Relaxed structures from a DFT study of a free-standing (010) film of 6 cation layers cut from polar orthorhombic (Pca21) HfO2; polar axis c, with 1 HF taken up on each face per 26 Å² cell

They can include metastable forms, forms that only their symmetry keeps from distorting, and reference structures, such as a clean host or a free molecule. Many lattices were held, and may come from another functional. Learned potentials proposed many of the starting structures, and made any amorphous part.

A film (2 F, 2 H, 12 Hf and 24 O atoms), relaxed in r2SCAN+rVV10:
40
Lattice="5.0381 0 0 0 5.2247 0 0 0 29.6" pbc="T T F"
H 4.119 0.064 7.021
F 3.961 3.53 6.983
O 4.511 0.711 7.627
O 1.986 1.631 7.672
Hf 3.607 2.378 8.522
Hf 1.156 0.264 8.788
O 2.432 3.989 9.492
O 4.938 3.84 9.585
O 4.947 1.353 10.006
O 2.435 1.282 10.138
Hf 1.18 2.821 10.948
Hf 3.716 5.026 10.956
O 3.046 3.307 11.909
O 0.555 4.592 11.902
O 3.095 0.673 12.71
O 0.547 1.967 12.675
Hf 1.217 0.202 13.645
Hf 3.725 2.448 13.639
O 4.985 3.877 14.576
O 2.466 3.999 14.589
O 4.985 1.271 15.013
O 2.465 1.392 15.026
Hf 1.206 2.822 15.963
Hf 3.736 5.068 15.957
O 3.067 3.303 16.927
O 0.576 4.597 16.893
O 3.075 0.678 17.701
O 0.527 1.963 17.693
Hf 1.197 0.244 18.646
Hf 3.699 2.449 18.655
O 4.955 3.987 19.464
O 2.428 3.917 19.596
O 2.419 1.43 20.018
O 4.95 1.28 20.11
Hf 3.675 5.006 20.814
Hf 1.088 2.891 21.08
O 4.505 3.639 21.93
O 1.994 4.557 21.976
F 1.439 1.736 22.617
H 1.599 5.207 22.579

A film (2 F, 2 H, 12 Hf and 24 O atoms), relaxed in r2SCAN+rVV10:
40
Lattice="5.0381 0 0 0 5.2247 0 0 0 29.6" pbc="T T F"
H 0.702 2.488 6.99
F 0.916 4.239 7.01
O 2.787 1.075 7.604
O 0.266 1.835 7.559
Hf 1.266 0.236 8.496
Hf 3.701 2.351 8.774
O 2.492 3.952 9.475
O 5.001 3.851 9.599
O 4.964 1.243 9.977
O 2.436 1.294 10.112
Hf 1.199 2.805 10.946
Hf 3.741 5.016 10.949
O 3.059 3.279 11.895
O 0.549 4.546 11.935
O 3.094 0.655 12.696
O 0.545 1.93 12.654
Hf 1.228 0.177 13.643
Hf 3.74 2.425 13.633
O 4.998 3.846 14.582
O 2.482 3.975 14.582
O 4.999 1.245 15.004
O 2.482 1.372 15.022
Hf 1.222 2.798 15.961
Hf 3.75 5.044 15.954
O 3.079 3.282 16.925
O 0.591 4.575 16.89
O 3.088 0.656 17.697
O 0.539 1.94 17.689
Hf 1.21 0.222 18.642
Hf 3.712 2.426 18.651
O 4.968 3.965 19.461
O 2.442 3.895 19.592
O 2.432 1.408 20.014
O 4.963 1.258 20.106
Hf 3.688 4.984 20.81
Hf 1.101 2.87 21.075
O 4.517 3.617 21.926
O 2.006 4.535 21.972
F 1.45 1.713 22.61
H 1.611 5.187 22.572

A film (2 F, 2 H, 12 Hf and 24 O atoms), relaxed in r2SCAN+rVV10:
40
Lattice="5.0381 0 0 0 5.2247 0 0 0 30.1" pbc="T T F"
F 1.462 4.322 7.017
H 1.615 2.561 7.053
O 4.52 0.993 7.705
O 2.006 1.916 7.663
Hf 1.104 0.247 8.556
Hf 3.692 2.361 8.821
O 4.967 3.86 9.525
O 2.435 4.01 9.619
O 2.445 1.272 10.038
O 4.971 1.343 10.171
Hf 1.214 2.823 10.989
Hf 3.715 5.029 10.98
O 3.09 3.259 11.937
O 0.54 4.541 11.944
O 3.082 0.662 12.704
O 0.594 1.953 12.742
Hf 1.227 0.172 13.67
Hf 3.758 2.423 13.678
O 5.005 3.845 14.637
O 2.489 3.98 14.613
O 5.004 1.215 15.049
O 2.488 1.357 15.044
Hf 1.235 2.765 15.994
Hf 3.739 5.028 16.001
O 3.085 3.275 16.954
O 0.51 4.515 17.004
O 3.033 0.691 17.724
O 0.565 1.942 17.692
Hf 1.256 0.11 18.668
Hf 3.756 2.384 18.698
O 2.478 3.877 19.561
O 4.985 3.775 19.831
O 4.97 1.078 19.85
O 2.473 1.301 20.272
Hf 1.2 2.74 21.111
Hf 3.761 4.996 21.066
O 2.551 3.779 22.079
O 4.847 1.473 22.197
F 0.076 4.094 22.329
H 4.604 1.762 23.083
